Relaxed surfaces of NaCo2O4 (R-3m)

Miller indices refer to the conventional cell with roughly a = 5.6 Å, c = 16.5 Å. A slab's termination, or an adsorbate's site, needn't be the most stable one. Unless it was free, the lattice is the bulk crystal's, which may come from another functional.

A (0001) slab (8 Co, 4 Na and 16 O atoms), relaxed in r2SCAN:
28
Lattice="5.5909 0 0 -2.7954 4.8418 0 0 0 25.7449" pbc="T T F"
Na 0 3.228 7.659
O 0 0 9.194
O 2.795 0 9.152
O -1.398 2.421 9.152
O 1.398 2.421 9.152
Co 0 1.613 10.135
Co 2.795 1.614 10.093
Co -1.398 4.035 10.135
Co 1.398 4.035 10.135
O 0 3.228 11.049
O 1.409 0.814 11.101
O 4.182 0.814 11.101
O 2.795 3.214 11.101
Na 0 0 12.837
Na 2.795 1.614 12.908
O 1.386 0.8 14.644
O 4.205 0.8 14.644
O 2.795 3.241 14.644
O 0 3.228 14.696
Co 2.795 0 15.61
Co -1.398 2.421 15.61
Co 1.398 2.421 15.61
Co 0 0 15.653
O 2.795 1.614 16.549
O 0 1.614 16.594
O -1.397 4.035 16.594
O 1.397 4.035 16.594
Na 0 3.228 18.088

A (0001) slab (8 Co, 4 Na and 16 O atoms), relaxed in r2SCAN:
28
Lattice="5.5909 0 0 -2.7954 4.8418 0 0 0 25.9141" pbc="T T F"
Na 0 3.228 7.661
O 0 1.631 9.225
O -1.383 4.026 9.225
O 1.383 4.026 9.225
O 2.795 1.614 9.253
Co 1.396 0.806 10.185
Co 4.194 0.806 10.185
Co 0 3.228 10.23
Co 2.795 3.229 10.185
O 0 0 11.104
O 2.795 0.005 11.179
O 1.402 2.418 11.179
O 4.188 2.418 11.179
Na 2.795 1.614 12.909
Na 0 3.228 13.005
O -1.393 2.424 14.735
O 1.393 2.424 14.735
O 0 4.836 14.735
O 0 0 14.81
Co 0 1.612 15.729
Co 2.795 1.614 15.684
Co -1.399 4.036 15.729
Co 1.399 4.036 15.729
O 1.413 0.816 16.689
O 4.178 0.816 16.689
O 0 3.228 16.661
O 2.795 3.211 16.689
Na 2.795 1.614 18.252

A (10-17) slab (40 Co, 20 Na and 80 O atoms), relaxed in r2SCAN:
140
Lattice="5.5909 0 0 0 25.1348 0 0 0 28.8828" pbc="T T F"
Na 0 23.867 7.643
O 1.377 22.399 8.606
O 4.214 22.399 8.606
Co 2.795 21.301 9.211
Co 0 21.295 9.31
Na 0 15.279 9.553
O 1.389 20.201 9.644
O 4.201 20.201 9.644
O 0 24.64 9.691
O 2.795 24.62 9.738
Na 2.795 3.157 9.766
O 0 11.842 9.838
O 2.795 11.814 9.781
Co 1.394 23.49 10.217
Co 4.197 23.49 10.217
Co 1.417 10.655 10.293
Co 4.174 10.655 10.293
O 2.795 9.517 10.431
O 0 9.564 10.678
O 1.4 14.055 10.727
O 4.191 14.055 10.727
O 2.795 22.33 10.731
O 0 22.369 10.75
O 1.401 1.708 10.756
O 4.19 1.708 10.756
Na 0 18.751 10.847
Co 0 0.564 11.238
Co 2.795 0.55 11.27
Co 2.795 12.939 11.289
Co 0 12.93 11.35
O 0 16.344 11.646
Na 2.795 20.078 11.642
Na 0 7.528 11.742
O 2.795 16.296 11.723
O 2.795 3.872 11.848
O 1.391 24.532 11.783
O 4.2 24.532 11.783
O 0 3.854 11.886
O 1.409 11.865 11.967
O 4.182 11.865 11.967
Co 1.4 15.181 12.24
Co 4.191 15.181 12.24
Co 1.398 2.713 12.359
Co 4.193 2.713 12.359
O 1.393 18.548 12.732
O 4.198 18.548 12.732
O 2.795 1.581 12.822
O 0 14.093 12.786
O 2.795 14.053 12.81
O 0 1.542 12.854
O 1.387 6.051 12.941
O 4.203 6.051 12.941
Na 2.795 23.027 13.004
Na 0 10.438 13.13
Co 0 17.387 13.252
Co 2.795 17.39 13.253
Co 0 4.89 13.443
Co 2.795 4.907 13.403
O 1.391 16.251 13.787
O 4.2 16.251 13.787
Na 0 24.411 13.757
O 1.409 3.731 13.947
O 4.182 3.731 13.947
Na 2.795 11.832 13.865
O 0 20.694 13.887
O 2.795 20.731 13.861
O 0 8.218 14.035
O 2.795 8.179 14.095
Co 1.395 19.557 14.349
Co 4.196 19.557 14.349
Co 1.395 7.047 14.535
Co 4.196 7.047 14.535
O 0 18.385 14.849
O 2.795 18.424 14.789
O 1.409 22.873 14.937
O 4.182 22.873 14.937
O 0 5.91 14.998
O 2.795 5.873 15.023
Na 2.795 14.771 15.019
Na 0 2.193 15.127
O 1.391 10.353 15.098
O 4.2 10.353 15.098
Co 0 21.713 15.442
Co 2.795 21.697 15.482
Co 0 9.217 15.633
Co 2.795 9.214 15.631
Na 0 16.166 15.754
Na 2.795 3.576 15.88
O 1.387 20.552 15.943
O 4.203 20.552 15.943
O 0 25.062 16.03
O 0 12.51 16.098
O 2.795 12.55 16.074
O 2.795 25.022 16.062
O 1.393 8.056 16.153
O 4.198 8.056 16.153
Co 1.398 23.891 16.525
Co 4.193 23.891 16.525
Co 1.4 11.422 16.644
Co 4.191 11.422 16.644
O 1.409 14.738 16.918
O 4.182 14.738 16.918
O 0 22.75 16.998
O 2.795 22.731 17.036
O 1.391 2.071 17.101
O 4.2 2.071 17.101
Na 0 19.076 17.142
Na 2.795 6.525 17.242
O 0 10.26 17.238
O 2.795 10.307 17.162
Co 0 13.674 17.534
Co 0 0.905 17.647
Co 2.795 0.919 17.614
Co 2.795 13.665 17.596
Na 0 7.853 18.037
O 0 4.235 18.135
O 1.401 24.895 18.128
O 4.19 24.895 18.128
O 2.795 4.274 18.153
O 1.4 12.549 18.157
O 4.191 12.549 18.157
O 0 17.039 18.207
O 2.795 17.087 18.453
Co 1.417 15.948 18.591
Co 4.174 15.948 18.591
Co 1.394 3.113 18.667
Co 4.197 3.113 18.667
O 0 14.761 19.046
O 2.795 1.984 19.146
O 2.795 14.789 19.103
Na 2.795 23.447 19.118
O 0 1.963 19.193
O 1.389 6.402 19.241
O 4.201 6.402 19.241
Na 0 11.325 19.331
Co 0 5.308 19.574
Co 2.795 5.302 19.673
O 1.377 4.204 20.278
O 4.214 4.204 20.278
Na 0 2.736 21.241
